Relaxed structures: Fm-3m Ar(110) on F-43m YPtSb(110)

3 cells of Ar(110) on 2 of YPtSb(110), with [1-1-2] along [001]; the film is strained by +3.6% and +3.6% in the plane and −2.1% along its normal. The learned potential PET-MAD placed the film on the substrate, for up to three pairs of terminations. DFT then relaxed up to 6 Å on each side of the interface, with the rest of the substrate held and the rest of the film rigid, and the same atoms of each slab alone.

The interface (Ar30Pt20Sb20Y20), relaxed in r2SCAN+rVV10:
90
Lattice="0 6.5655 0 -9.285 0 0 0 0 56" pbc="T T F"
Sb -6.965 6.561 7.48
Sb -2.322 6.561 7.48
Y -6.962 3.272 7.581
Y -2.319 3.272 7.581
Pt -9.283 4.957 7.776
Pt -4.64 4.957 7.776
Y -4.642 0.022 9.905
Y 0 0.022 9.905
Pt -6.966 1.679 9.885
Pt -2.324 1.679 9.885
Sb -4.643 3.266 9.91
Sb -0.001 3.266 9.91
Sb -6.964 0 12.223
Sb -2.321 0 12.223
Y -6.964 3.283 12.223
Y -2.321 3.283 12.223
Pt -4.643 4.924 12.223
Pt 0 4.924 12.223
Y -4.643 0 14.544
Y 0 0 14.544
Pt -6.964 1.641 14.544
Pt -2.321 1.641 14.544
Sb -4.643 3.283 14.544
Sb 0 3.283 14.544
Sb -6.964 0 16.865
Sb -2.321 0 16.865
Y -6.964 3.283 16.865
Y -2.321 3.283 16.865
Pt -4.643 4.924 16.865
Pt 0 4.924 16.865
Y -4.643 0 19.186
Y 0 0 19.186
Pt -6.964 1.641 19.186
Pt -2.321 1.641 19.186
Sb -4.643 3.283 19.186
Sb 0 3.283 19.186
Sb -6.964 0 21.508
Sb -2.321 0 21.508
Y -6.964 3.283 21.508
Y -2.321 3.283 21.508
Pt -4.643 4.924 21.508
Pt 0 4.924 21.508
Y -4.643 0 23.829
Y 0 0 23.829
Pt -6.964 1.641 23.829
Pt -2.321 1.641 23.829
Sb -4.643 3.283 23.829
Sb 0 3.283 23.829
Pt -4.642 4.978 26.13
Pt 0 4.98 26.138
Y -6.965 3.288 26.167
Y -2.32 3.288 26.168
Sb -6.965 6.526 26.157
Sb -2.32 6.525 26.157
Pt -6.965 1.631 28.254
Pt -2.32 1.625 28.258
Y -4.643 6.557 28.456
Y -0.001 6.563 28.463
Sb -4.641 3.297 28.58
Sb -0.001 3.305 28.603
Ar -5.135 6.487 31.504
Ar -9.018 0.379 31.566
Ar -2.622 3.284 32.082
Ar -6.32 3.101 32.377
Ar -2.571 0.096 33.873
Ar -9.115 4.36 33.952
Ar -5.829 5.603 35.259
Ar -8.839 1.152 35.547
Ar -2.887 3.352 35.662
Ar -2.795 0.094 37.428
Ar -5.89 2.282 37.428
Ar -8.985 4.471 37.428
Ar -8.985 1.188 39.219
Ar -2.795 3.377 39.219
Ar -5.89 5.565 39.219
Ar -2.795 0.094 41.011
Ar -5.89 2.282 41.011
Ar -8.985 4.471 41.011
Ar -8.985 1.188 42.802
Ar -2.795 3.377 42.802
Ar -5.89 5.565 42.802
Ar -2.803 0.087 44.691
Ar -5.898 2.276 44.691
Ar -8.992 4.464 44.691
Ar -9.001 1.159 46.559
Ar -2.811 3.347 46.559
Ar -5.906 5.536 46.559
Ar -2.817 0.058 48.414
Ar -5.912 2.246 48.414
Ar -9.007 4.435 48.414

The strained slab of Fm-3m Ar(110) alone (Ar30), relaxed in r2SCAN+rVV10:
30
Lattice="0 6.5655 0 -9.285 0 0 0 0 30.24" pbc="T T F"
Ar -2.845 3.364 6.844
Ar -5.958 5.561 6.838
Ar -9.033 1.183 6.853
Ar -5.921 2.28 8.642
Ar -2.847 0.061 8.666
Ar -9.024 4.44 8.666
Ar -5.921 5.585 10.539
Ar -9.03 1.206 10.561
Ar -2.816 3.395 10.555
Ar -2.824 0.133 12.417
Ar -5.919 2.321 12.417
Ar -9.014 4.51 12.417
Ar -9.014 1.227 14.208
Ar -2.824 3.415 14.208
Ar -5.919 5.604 14.208
Ar -2.824 0.133 15.999
Ar -5.919 2.321 15.999
Ar -9.014 4.51 15.999
Ar -9.014 1.227 17.791
Ar -2.824 3.415 17.791
Ar -5.919 5.604 17.791
Ar -2.832 0.126 19.68
Ar -5.927 2.315 19.68
Ar -9.022 4.503 19.68
Ar -9.03 1.198 21.548
Ar -2.841 3.386 21.548
Ar -5.936 5.574 21.548
Ar -2.846 0.097 23.402
Ar -5.941 2.285 23.402
Ar -9.036 4.474 23.402
